Relaxed point defects in PoBa4S3 (C2/m)

Each is one defect in a periodic cell, named by the atoms that it adds and removes. Nearby atoms may have rearranged, and its site needn't be the most stable one. Unless it was free, the lattice is the bulk crystal's, which may come from another functional.

One S vacancy (Ba32Po8S23, net moment 1 μB), relaxed in r2SCAN+rVV10:
63
Lattice="1.404 9.2855 -7.9658 0 -18.571 0 -16.8022 -9.2855 7.9814" pbc="T T T"
Po 1.384 -9.261 -7.925
Po 1.384 -4.667 -7.925
Ba -4.915 -11.616 -4.837
Ba -4.909 -6.964 -4.82
Ba -4.915 -2.312 -4.837
Ba -4.906 2.321 -4.847
S 0.702 -11.602 -3.983
S 0.702 -2.327 -3.983
S 0.702 2.321 -3.983
Ba -1.387 -13.942 -3.135
Ba -1.487 -9.397 -3.112
Ba -1.487 -4.532 -3.112
Ba -1.387 0.014 -3.135
S -11.121 -13.93 -2.006
S -3.419 -11.61 -2.015
S -11.12 -9.291 -2.003
S -3.391 -6.964 -2.029
S -11.12 -4.637 -2.003
S -3.419 -2.318 -2.015
S -11.121 0.002 -2.006
S -3.434 2.321 -2.043
Ba -13.084 -16.25 -1.075
Ba -5.412 -13.915 -1.115
Ba -5.399 -9.278 -1.09
Ba -5.399 -4.65 -1.09
Ba -5.412 -0.013 -1.115
Ba -12.951 -6.964 -0.914
Po -7.685 -16.25 0.016
Po -7.699 -11.607 0.008
Po -7.713 -6.964 0
Po -7.699 -2.321 0.008
Ba -2.447 -16.25 0.929
Ba -9.999 -18.564 1.105
Ba -9.999 -13.935 1.105
Ba -2.312 -11.594 1.098
Ba -9.986 -9.298 1.131
Ba -2.314 -6.964 1.091
Ba -9.986 -4.63 1.131
Ba -2.312 -2.334 1.098
S -11.979 -20.896 2.03
S -4.278 -18.577 2.019
S -12.007 -16.25 2.045
S -4.278 -13.922 2.019
S -11.979 -11.604 2.03
S -4.277 -9.283 2.022
S -4.277 -4.645 2.022
S -11.965 -6.964 2.059
Ba -13.911 -18.682 3.128
Ba -13.911 -13.817 3.128
Ba -14.011 -9.272 3.15
Ba -14.011 -4.657 3.15
S -8.401 -18.574 3.991
S -8.401 -13.925 3.991
S -8.401 -9.285 3.991
S -8.401 -4.644 3.991
Ba -10.49 -16.25 4.836
Ba -10.484 -20.901 4.852
Ba -10.484 -11.598 4.852
Ba -10.492 -6.964 4.862
Ba -14.491 -20.905 6.884
Ba -14.491 -11.594 6.884
Po -16.782 -18.546 7.941
Po -16.782 -13.953 7.941
